Relaxed structures from a DFT study of N on Si's site in Si (Fd-3m)

They can include metastable forms, forms that only their symmetry keeps from distorting, and reference structures, such as a clean host or a free molecule. Many lattices were held, and may come from another functional. Learned potentials proposed many of the starting structures, and made any amorphous part.

A supercell with the defect (1 N and 215 Si atoms, net moment 1 μB), relaxed in r2SCAN:
216
Lattice="16.3327 0 0 0 0 16.3327 0 -16.3327 0" pbc="T T T"
Si 0.674 -15.651 0.682
Si 6.099 -15.655 0.668
Si 11.559 -15.648 0.695
Si 3.395 -12.938 0.676
Si 8.84 -12.931 0.689
Si 14.286 -12.922 0.695
Si 0.677 -10.215 0.673
Si 6.122 -10.208 0.681
Si 11.57 -10.201 0.687
Si 3.404 -7.489 0.671
Si 8.849 -7.482 0.678
Si 14.296 -7.46 0.665
Si 0.678 -4.758 0.675
Si 6.13 -4.762 0.67
Si 11.578 -4.755 0.671
Si 3.398 -2.038 0.676
Si 8.856 -2.036 0.669
Si 14.289 -2.035 0.68
Si 4.755 -14.293 2.044
Si 15.649 -14.292 2.049
Si 2.034 -11.576 2.041
Si 7.482 -11.568 2.046
Si 15.649 -8.854 2.033
Si 4.762 -8.848 2.04
Si 10.207 -8.843 2.045
Si 2.041 -6.128 2.029
Si 7.488 -6.123 2.038
Si 12.933 -6.115 2.04
Si 4.77 -3.4 2.029
Si 10.216 -3.395 2.037
Si 15.651 -3.398 2.04
Si 2.038 -0.679 2.042
Si 7.495 -0.676 2.032
Si 12.93 -0.678 2.047
Si 10.203 -14.29 2.059
Si 12.927 -11.566 2.059
Si 3.397 -15.656 3.41
Si 8.861 -15.66 3.429
Si 14.293 -15.657 3.414
Si 0.678 -12.937 3.415
Si 6.125 -12.937 3.405
Si 11.574 -12.937 3.424
Si 3.404 -10.218 3.4
Si 8.849 -10.211 3.406
Si 14.296 -10.224 3.428
Si 0.686 -7.5 3.389
Si 6.129 -7.489 3.4
Si 11.576 -7.487 3.402
Si 3.411 -4.77 3.387
Si 8.857 -4.765 3.396
Si 14.295 -4.76 3.408
Si 0.681 -2.043 3.405
Si 6.139 -2.045 3.389
Si 11.575 -2.041 3.412
Si 15.659 -6.141 4.747
Si 2.053 -3.411 4.748
Si 4.781 -0.685 4.748
Si 2.033 -14.299 4.779
Si 7.485 -14.296 4.774
Si 12.94 -14.303 4.79
Si 4.765 -11.577 4.766
Si 10.209 -11.572 4.774
Si 15.649 -11.61 4.809
Si 2.042 -8.859 4.759
Si 7.488 -8.85 4.766
Si 12.934 -8.847 4.772
Si 4.769 -6.128 4.76
Si 10.215 -6.126 4.762
Si 7.499 -3.402 4.757
Si 12.936 -3.397 4.776
Si 10.249 -0.68 4.808
Si 15.655 -0.686 4.775
Si 0.679 -15.667 6.149
Si 6.118 -15.656 6.132
Si 3.399 -12.934 6.13
Si 8.855 -12.943 6.135
Si 0.678 -10.214 6.131
Si 6.131 -10.219 6.126
Si 11.579 -10.218 6.133
Si 3.412 -7.502 6.119
Si 8.857 -7.493 6.124
Si 14.295 -7.481 6.129
Si 0.703 -4.791 6.097
Si 6.141 -4.771 6.118
Si 11.571 -4.762 6.126
Si 3.43 -2.061 6.1
Si 8.852 -2.041 6.13
Si 14.303 -2.045 6.148
Si 11.644 -15.667 6.204
Si 14.302 -13.005 6.205
Si 4.749 -14.298 7.496
Si 10.223 -14.301 7.5
Si 2.039 -11.572 7.491
Si 7.489 -11.579 7.494
Si 12.937 -11.584 7.5
Si 4.771 -8.86 7.488
Si 10.216 -8.851 7.492
Si 15.651 -8.848 7.49
Si 2.053 -6.14 7.476
Si 7.5 -6.131 7.486
Si 12.936 -6.112 7.491
Si 4.781 -3.412 7.476
Si 10.212 -3.401 7.487
Si 15.673 -3.438 7.452
Si 2.074 -0.7 7.455
Si 7.486 -0.68 7.489
Si 15.659 -14.4 7.617
Si 13.042 -0.689 7.618
Si 0.791 -2.157 8.736
Si 3.377 -15.665 8.85
Si 0.681 -7.484 8.846
Si 6.14 -7.5 8.844
Si 11.575 -7.477 8.847
Si 3.431 -4.79 8.827
Si 8.852 -4.759 8.848
Si 14.303 -4.742 8.845
Si 6.122 -2.041 8.848
Si 8.844 -15.652 8.854
Si 0.675 -12.93 8.853
Si 6.113 -12.935 8.852
Si 11.582 -12.947 8.861
Si 3.398 -10.213 8.851
Si 8.856 -10.219 8.852
Si 14.29 -10.209 8.854
Si 11.569 -2.037 8.851
Si 14.432 -15.792 9.188
Si 1.91 -14.398 10.203
Si 7.479 -14.291 10.212
Si 12.935 -14.299 10.248
Si 4.719 -11.608 10.215
Si 10.216 -11.578 10.218
Si 15.642 -11.572 10.219
Si 7.495 -8.855 10.212
Si 2.038 -8.846 10.209
Si 12.93 -8.841 10.21
Si 4.781 -6.139 10.203
Si 10.25 -6.079 10.207
Si 15.655 -6.113 10.202
Si 2.075 -3.435 10.188
Si 7.486 -3.398 10.208
Si 13.042 -3.269 10.197
Si 4.752 -0.682 10.206
Si 10.209 -0.672 10.216
N 15.321 -0.345 10.54
Si 0.339 -15.79 11.431
Si 14.433 -1.702 11.427
Si 6.112 -15.652 11.569
Si 11.54 -15.627 11.595
Si 3.322 -13.002 11.561
Si 8.83 -12.921 11.575
Si 14.262 -12.904 11.597
Si 0.674 -10.207 11.571
Si 6.099 -10.221 11.567
Si 11.559 -10.194 11.574
Si 3.397 -7.478 11.565
Si 8.861 -7.459 11.562
Si 14.293 -7.475 11.565
Si 6.118 -4.756 11.566
Si 0.679 -4.74 11.554
Si 11.643 -4.684 11.554
Si 3.377 -2.039 11.557
Si 8.844 -2.035 11.569
Si 15.662 -3.269 12.819
Si 1.908 -0.687 12.821
Si 4.737 -14.297 12.923
Si 10.181 -14.272 12.948
Si 15.612 -14.295 12.926
Si 2.028 -11.579 12.926
Si 7.469 -11.563 12.934
Si 12.91 -11.543 12.948
Si 4.754 -8.843 12.927
Si 10.203 -8.828 12.93
Si 15.648 -8.839 12.929
Si 2.033 -6.109 12.923
Si 7.485 -6.114 12.925
Si 12.94 -6.097 12.917
Si 4.749 -3.391 12.923
Si 10.222 -3.388 12.92
Si 7.478 -0.675 12.929
Si 12.936 -0.641 12.921
Si 3.321 -15.661 14.218
Si 14.302 -4.683 14.217
Si 8.83 -15.646 14.3
Si 14.262 -15.626 14.317
Si 0.667 -12.942 14.28
Si 6.104 -12.932 14.29
Si 11.554 -12.918 14.304
Si 3.395 -10.212 14.284
Si 8.84 -10.2 14.291
Si 14.285 -10.193 14.299
Si 0.677 -7.474 14.284
Si 6.125 -7.483 14.284
Si 11.573 -7.464 14.284
Si 3.399 -4.759 14.288
Si 8.854 -4.754 14.28
Si 0.675 -2.036 14.292
Si 6.112 -2.036 14.286
Si 11.582 -2.028 14.275
Si 2.028 -14.295 15.64
Si 15.642 -11.574 15.646
Si 2.035 -8.846 15.645
Si 4.764 -6.122 15.644
Si 10.208 -6.114 15.649
Si 15.649 -6.078 15.61
Si 2.039 -3.398 15.649
Si 7.488 -3.394 15.642
Si 12.936 -3.387 15.636
Si 4.718 -0.673 15.612
Si 10.216 -0.669 15.642
Si 15.642 -0.669 15.649
Si 7.469 -14.287 15.658
Si 12.911 -14.272 15.677
Si 4.754 -11.566 15.654
Si 10.198 -11.559 15.662
Si 7.482 -8.841 15.652
Si 12.927 -8.828 15.654

A supercell with the defect (1 N and 63 Si atoms, net moment 1 μB), relaxed in HSE06:
64
Lattice="10.8884 0 0 0 0 10.8885 0 -10.8885 0" pbc="T T T"
Si 5.782 -10.344 0.545
Si 3.547 -1.706 0.535
Si 0.642 -10.185 0.709
Si 3.372 -7.453 0.712
Si 8.784 -7.521 0.674
Si 0.718 -4.698 0.668
Si 6.115 -4.744 0.672
Si 8.817 -2.038 0.672
Si 4.775 -3.272 1.942
Si 7.359 -0.683 1.945
Si 4.72 -8.853 2.036
Si 7.467 -6.118 2.034
Si 10.204 -3.379 2.032
Si 2.051 -0.64 2.031
Si 10.167 -8.829 2.058
Si 2.026 -6.077 2.057
Si 3.374 -10.185 3.439
Si 8.782 -10.219 3.362
Si 0.669 -7.474 3.413
Si 6.121 -7.51 3.384
Si 8.851 -4.768 3.386
Si 3.415 -4.698 3.364
Si 0.698 -2.033 3.383
Si 6.119 -2.035 3.412
Si 4.76 -6.14 4.739
Si 7.495 -3.406 4.746
Si 10.228 -0.669 4.743
Si 7.468 -8.859 4.768
Si 2.025 -8.83 4.803
Si 10.202 -6.119 4.768
Si 2.049 -3.381 4.765
Si 4.754 -0.672 4.774
Si 8.854 -7.509 6.12
Si 0.697 -4.771 6.12
Si 6.146 -4.798 6.092
Si 8.878 -2.054 6.096
Si 0.723 -10.222 6.188
Si 6.115 -10.219 6.152
Si 3.411 -7.524 6.187
Si 3.411 -2.04 6.153
Si 4.78 -3.447 7.449
Si 10.207 -8.86 7.504
Si 2.049 -6.123 7.504
Si 7.496 -6.145 7.477
Si 10.227 -3.408 7.476
Si 7.52 -0.693 7.453
Si 4.759 -8.936 7.605
Si 2.139 -0.684 7.612
Si 6.241 -2.173 8.73
Si 8.88 -4.798 8.827
Si 8.82 -10.217 8.857
Si 0.699 -7.511 8.852
Si 6.119 -7.483 8.852
Si 3.409 -4.745 8.855
Si 0.671 -2.036 8.852
Si 3.538 -10.345 9.192
Si 7.368 -8.933 10.212
Si 4.754 -6.119 10.216
Si 10.233 -6.141 10.213
Si 7.523 -3.445 10.191
Si 2.14 -3.272 10.196
Si 10.197 -0.671 10.216
Si 2.047 -8.855 10.254
N 4.442 -0.344 10.531

A supercell with the defect (1 N and 63 Si atoms, net moment 1 μB), relaxed in PBEsol:
64
Lattice="10.8884 0 0 0 0 10.8885 0 -10.8885 0" pbc="T T T"
Si 5.797 -10.353 0.539
Si 3.558 -1.723 0.525
Si 0.646 -10.185 0.707
Si 3.373 -7.46 0.711
Si 8.786 -7.519 0.674
Si 0.721 -4.697 0.668
Si 6.114 -4.747 0.676
Si 8.819 -2.039 0.676
Si 4.775 -3.272 1.942
Si 7.361 -0.68 1.944
Si 4.727 -8.864 2.03
Si 7.467 -6.119 2.036
Si 10.206 -3.381 2.034
Si 2.061 -0.644 2.021
Si 10.17 -8.828 2.057
Si 2.027 -6.08 2.056
Si 3.375 -10.186 3.436
Si 8.782 -10.218 3.358
Si 0.669 -7.472 3.413
Si 6.122 -7.511 3.384
Si 8.85 -4.766 3.387
Si 3.415 -4.697 3.362
Si 0.699 -2.031 3.382
Si 6.118 -2.032 3.413
Si 4.76 -6.135 4.74
Si 7.492 -3.403 4.748
Si 10.225 -0.663 4.745
Si 7.469 -8.859 4.767
Si 2.025 -8.829 4.8
Si 10.2 -6.117 4.769
Si 2.047 -3.382 4.764
Si 4.751 -0.671 4.776
Si 8.855 -7.51 6.119
Si 0.697 -4.77 6.12
Si 6.148 -4.79 6.1
Si 8.871 -2.052 6.103
Si 0.726 -10.222 6.187
Si 6.113 -10.215 6.15
Si 3.412 -7.523 6.184
Si 3.407 -2.042 6.153
Si 10.208 -8.861 7.503
Si 2.047 -6.124 7.502
Si 7.494 -6.145 7.479
Si 4.778 -3.437 7.464
Si 10.225 -3.406 7.479
Si 7.505 -0.691 7.468
Si 4.754 -8.935 7.601
Si 2.14 -0.682 7.61
Si 8.873 -4.791 8.826
Si 6.199 -2.136 8.775
Si 8.82 -10.211 8.858
Si 0.7 -7.514 8.852
Si 6.117 -7.484 8.853
Si 3.404 -4.748 8.856
Si 0.67 -2.032 8.853
Si 3.545 -10.355 9.175
Si 2.056 -8.865 10.246
Si 7.37 -8.932 10.219
Si 4.752 -6.121 10.218
Si 10.232 -6.136 10.212
Si 7.51 -3.436 10.195
Si 2.14 -3.273 10.197
Si 10.194 -0.67 10.218
N 4.484 -0.385 10.488

A supercell with the defect (1 N and 63 Si atoms, net moment 1 μB), relaxed in RPBE:
64
Lattice="10.8884 0 0 0 0 10.8885 0 -10.8885 0" pbc="T T T"
Si 5.803 -10.347 0.543
Si 3.551 -1.73 0.53
Si 0.646 -10.186 0.707
Si 3.374 -7.458 0.71
Si 8.787 -7.518 0.674
Si 0.718 -4.7 0.668
Si 6.115 -4.746 0.674
Si 8.819 -2.037 0.676
Si 4.774 -3.277 1.945
Si 7.364 -0.679 1.948
Si 4.726 -8.86 2.032
Si 7.467 -6.119 2.036
Si 10.204 -3.381 2.033
Si 2.058 -0.644 2.024
Si 10.17 -8.829 2.057
Si 2.027 -6.081 2.056
Si 3.376 -10.186 3.436
Si 8.784 -10.218 3.361
Si 0.67 -7.473 3.412
Si 6.122 -7.51 3.385
Si 8.85 -4.766 3.388
Si 3.416 -4.699 3.363
Si 0.699 -2.032 3.382
Si 6.118 -2.033 3.412
Si 4.76 -6.136 4.742
Si 7.492 -3.404 4.749
Si 10.225 -0.665 4.745
Si 7.469 -8.859 4.768
Si 2.026 -8.83 4.8
Si 10.201 -6.118 4.769
Si 2.048 -3.382 4.765
Si 4.752 -0.672 4.775
Si 6.114 -10.215 6.15
Si 8.854 -7.508 6.121
Si 0.696 -4.769 6.12
Si 6.145 -4.79 6.101
Si 8.87 -2.051 6.103
Si 0.723 -10.222 6.185
Si 3.412 -7.521 6.183
Si 3.408 -2.041 6.153
Si 10.207 -8.861 7.503
Si 2.047 -6.124 7.502
Si 7.494 -6.143 7.479
Si 4.778 -3.436 7.463
Si 10.224 -3.406 7.478
Si 7.506 -0.692 7.468
Si 4.756 -8.933 7.598
Si 2.136 -0.681 7.606
Si 8.873 -4.79 8.829
Si 6.202 -2.138 8.771
Si 8.821 -10.212 8.858
Si 0.699 -7.512 8.852
Si 6.118 -7.483 8.853
Si 3.405 -4.748 8.855
Si 0.67 -2.033 8.852
Si 3.541 -10.349 9.168
Si 2.054 -8.862 10.247
Si 7.373 -8.929 10.218
Si 4.753 -6.12 10.217
Si 10.231 -6.138 10.212
Si 7.511 -3.435 10.195
Si 2.136 -3.278 10.197
Si 10.195 -0.67 10.218
N 4.487 -0.39 10.484
